Relaxed point defects in Nb2N (P-31m)

Each is one defect in a periodic cell, named by the atoms that it adds and removes. Nearby atoms may have rearranged, and its site needn't be the most stable one. Unless it was free, the lattice is the bulk crystal's, which may come from another functional.

Y in place of one Nb atom (N24Nb47Y), relaxed in r2SCAN:
72
Lattice="0 0 -9.9544 -5.303 -9.185 0 -5.303 9.185 0" pbc="T T T"
N -5.288 0.002 -9.952
Nb -0.909 -1.562 -8.759
Y -8.819 0.002 -8.75
Nb -0.909 1.567 -8.759
Nb -3.524 -6.071 -8.67
Nb -6.175 -4.588 -8.719
Nb -3.53 -3.058 -8.711
Nb -6.151 -1.553 -8.715
Nb -3.525 0.002 -8.714
Nb -6.151 1.557 -8.715
Nb -3.53 3.062 -8.711
Nb -6.175 4.593 -8.719
Nb -3.524 6.076 -8.67
N -5.307 -6.128 -7.458
N -2.64 -1.527 -7.461
N -2.64 1.531 -7.461
N -5.307 6.133 -7.458
N -5.286 -3.071 -7.447
N -7.903 -1.599 -7.411
N -7.902 1.604 -7.411
N -5.286 3.075 -7.447
Nb -7.061 -6.128 -6.209
Nb -4.413 -4.587 -6.208
Nb -7.039 -3.076 -6.187
Nb -9.691 -1.561 -6.176
Nb -4.399 -1.529 -6.205
Nb -7.043 0.002 -6.219
Nb -1.737 0.002 -6.227
Nb -4.398 1.534 -6.205
Nb -9.691 1.566 -6.176
Nb -7.039 3.08 -6.187
Nb -4.413 4.592 -6.208
Nb -7.061 6.132 -6.208
N -2.649 -4.581 -4.967
N -10.593 0.002 -4.977
N -5.297 0.002 -4.976
N -2.649 4.585 -4.968
Nb -0.892 -1.531 -3.75
Nb -3.539 -6.116 -3.742
Nb -6.189 -4.593 -3.73
Nb -3.546 -3.059 -3.742
Nb -6.189 -1.536 -3.749
Nb -8.839 0.002 -3.737
Nb -3.537 0.002 -3.747
Nb -6.189 1.539 -3.748
Nb -0.892 1.534 -3.75
Nb -3.546 3.062 -3.743
Nb -6.189 4.596 -3.73
Nb -3.539 6.12 -3.742
N -5.313 -6.118 -2.493
N -5.313 -3.061 -2.48
N -7.954 -1.533 -2.5
N -2.66 -1.539 -2.503
N -7.954 1.537 -2.5
N -2.661 1.543 -2.503
N -5.313 3.065 -2.48
N -5.313 6.122 -2.493
Nb -4.443 -7.647 -1.274
Nb -7.016 0.002 -1.296
Nb -1.8 0.002 -1.27
Nb -4.443 7.65 -1.273
Nb -4.437 -4.593 -1.223
Nb -1.782 -3.07 -1.244
Nb -7.083 -3.034 -1.215
Nb -4.412 -1.54 -1.233
Nb -4.412 1.543 -1.234
Nb -7.083 3.037 -1.215
Nb -1.782 3.073 -1.244
Nb -4.437 4.596 -1.223
N -0.089 0.002 -0.08
N -2.653 -4.589 -0.002
N -2.653 4.593 -0.002
